Relaxed structures from a DFT study of F on O's site in amorphous In-Ga oxide (In:Ga = 1:5)

They can include metastable forms and reference structures, such as a clean host or a free molecule. Learned potentials proposed many of the starting structures, and made any amorphous part.

A periodic cell (Ga60In12O108), relaxed in r2SCAN:
180
Lattice="13.0556 0 0 0 13.0556 0 0 0 13.0556" pbc="T T T"
O 1.619 11.567 0.043
O 0.137 6.954 0.08
In 7.913 7.797 0.082
O 9.336 11.763 0.196
O 11.515 5.093 0.262
O 11.376 9.012 0.278
Ga 11.354 7.039 0.48
O 0.154 2.828 0.736
Ga 0.287 4.765 0.671
O 9.549 6.636 0.666
In 2.065 7.616 0.812
Ga 4.562 9.234 0.812
O 5.761 3.377 0.929
O 7.177 5.816 0.901
O 4.567 0.669 0.964
Ga 4.13 2.443 1.067
O 2.145 5.484 1.096
Ga 5.535 5.189 1.237
O 9.136 3.718 1.337
O 8.609 9.381 1.279
O 3.906 10.924 1.321
O 6.568 12.127 1.336
O 12.326 11.165 1.53
O 10.17 0.666 1.676
Ga 1.984 10.903 1.721
Ga 8.678 5.446 1.821
O 1.189 9.213 1.971
Ga 12.308 9.332 1.987
O 3.882 8.17 2.135
Ga 4.904 12.316 2.106
In 8.497 12.049 2.159
O 0.033 0.609 2.265
O 11.778 7.46 2.285
O 3.118 3.194 2.361
Ga 11.556 12.612 2.542
Ga 0.052 2.48 2.589
O 0.217 4.447 2.648
In 9.305 2.239 2.818
Ga 2.882 5.053 2.776
O 4.673 5.659 2.768
O 6.814 7.648 2.895
Ga 7.982 9.008 2.993
O 10.214 11.468 3.264
O 2.062 11.842 3.267
Ga 5.072 7.445 3.436
O 8.087 0.668 3.523
O 11.358 2.617 3.486
O 9.38 5.819 3.478
Ga 10.61 7.212 3.649
O 7.567 10.701 3.554
O 1.524 6.762 3.681
O 7.681 3.631 3.767
O 9.573 8.695 3.937
O 12.297 9.512 3.916
O 4.765 11.941 3.887
Ga 0.921 0.143 3.954
O 1.339 1.978 4.015
Ga 0.235 5.564 4.105
O 4.792 2.014 4.256
Ga 3.078 2.652 4.324
In 1.061 8.612 4.492
Ga 10.633 10.147 4.483
O 12.219 12.758 4.457
O 2.82 4.521 4.585
Ga 6.141 10.929 4.652
Ga 6.182 3.018 4.77
Ga 8.608 4.819 4.841
O 5.556 9.232 4.778
O 11.798 6.489 4.865
Ga 3.189 11.511 4.883
O 4.21 7.062 5.146
O 2.722 9.675 5.122
Ga 11.633 3.276 5.152
Ga 7.958 0.374 5.302
O 0.067 4.268 5.487
O 9.874 3.698 5.584
O 5.581 4.573 5.591
O 1.952 12.737 5.575
Ga 4.189 8.768 5.867
O 6.888 12.07 5.93
O 7.427 2.063 6.022
Ga 3.839 5.396 5.963
Ga 11.291 12.714 6.023
O 9.636 0.54 6.083
O 10.69 10.957 6.144
O 8.057 5.76 6.264
O 2.724 2.669 6.442
O 0.358 8.223 6.507
O 10.295 8.414 6.502
O 4.244 11.446 6.525
O 11.547 2.16 6.626
Ga 11.808 7.352 6.554
Ga 9.62 2.29 6.785
Ga 1.353 3.871 6.764
O 2.162 5.486 7.026
Ga 6.42 5.341 7.13
Ga 1.356 12.366 7.242
O 5.134 1.215 7.297
Ga 5.674 12.511 7.314
O 12.662 12.92 7.304
In 8.972 7.116 7.673
O 4.52 8.965 7.662
Ga 10.371 9.996 7.74
Ga 3.455 1.726 7.835
O 4.617 5.587 7.787
O 11.102 6.244 7.807
Ga 6.902 2.031 7.87
O 1.862 10.748 7.897
Ga 12.629 1.637 8.006
O 6.405 3.756 8.211
O 6.864 6.908 8.181
O 0.591 3.157 8.334
Ga 3.708 10.576 8.275
O 7.291 0.262 8.356
O 1.98 0.642 8.431
O 8.873 2.477 8.42
In 0.786 9.034 8.434
O 8.979 9.078 8.604
O 10.182 11.747 8.746
Ga 2.313 6.017 8.8
Ga 5.549 7.964 8.848
O 11.813 9.383 8.753
O 2.381 7.836 8.933
O 5.057 11.744 8.891
Ga 4.879 4.248 9.289
O 11.576 1.22 9.399
O 4.046 2.489 9.425
O 9.129 5.809 9.408
Ga 8.625 12.594 9.375
O 0.559 5.757 9.543
Ga 11.001 5.841 9.582
O 3.231 4.886 9.94
O 6.371 9.283 9.898
Ga 0.277 3.92 10.146
O 11.448 4.124 10.103
O 3.388 10.153 10.148
Ga 11.34 12.494 10.099
Ga 1.329 0.521 10.241
In 10.063 2.504 10.154
Ga 8.196 9.485 10.176
O 4.547 7.408 10.296
Ga 5.942 11.049 10.32
O 7.782 11.32 10.376
O 0.159 12.177 10.364
Ga 7.785 5.316 10.52
Ga 11.734 9.01 10.595
O 9.582 0.414 10.738
O 6.173 4.37 10.741
Ga 2.943 8.403 10.714
O 0.533 8.737 10.682
O 0.596 2.11 10.93
O 11.5 7.123 10.877
O 2.927 0.225 11.084
Ga 4.027 1.703 11.111
Ga 0.425 6.78 11.232
O 7.257 6.861 11.325
O 11.185 10.675 11.281
O 5.778 1.376 11.531
O 8.748 3.966 11.536
O 2.266 6.945 11.695
O 9.055 8.954 11.669
O 0.792 4.682 11.837
Ga 5.498 7.072 11.793
In 3.295 11.332 11.922
O 5.366 11.685 11.922
In 2.917 4.902 12.028
O 10.716 2.38 12.255
In 6.962 2.963 12.299
O 11.742 0.166 12.371
Ga 12.539 1.833 12.434
O 3.454 2.888 12.416
In 12.733 11.41 12.517
O 3.172 9.144 12.592
Ga 6.274 0.09 12.845
Ga 9.769 0.484 12.769
O 4.607 5.877 12.843
Ga 10.153 4.01 12.872
O 5.927 8.535 12.915
Ga 9.844 10.054 12.945
O 7.93 1.149 12.964
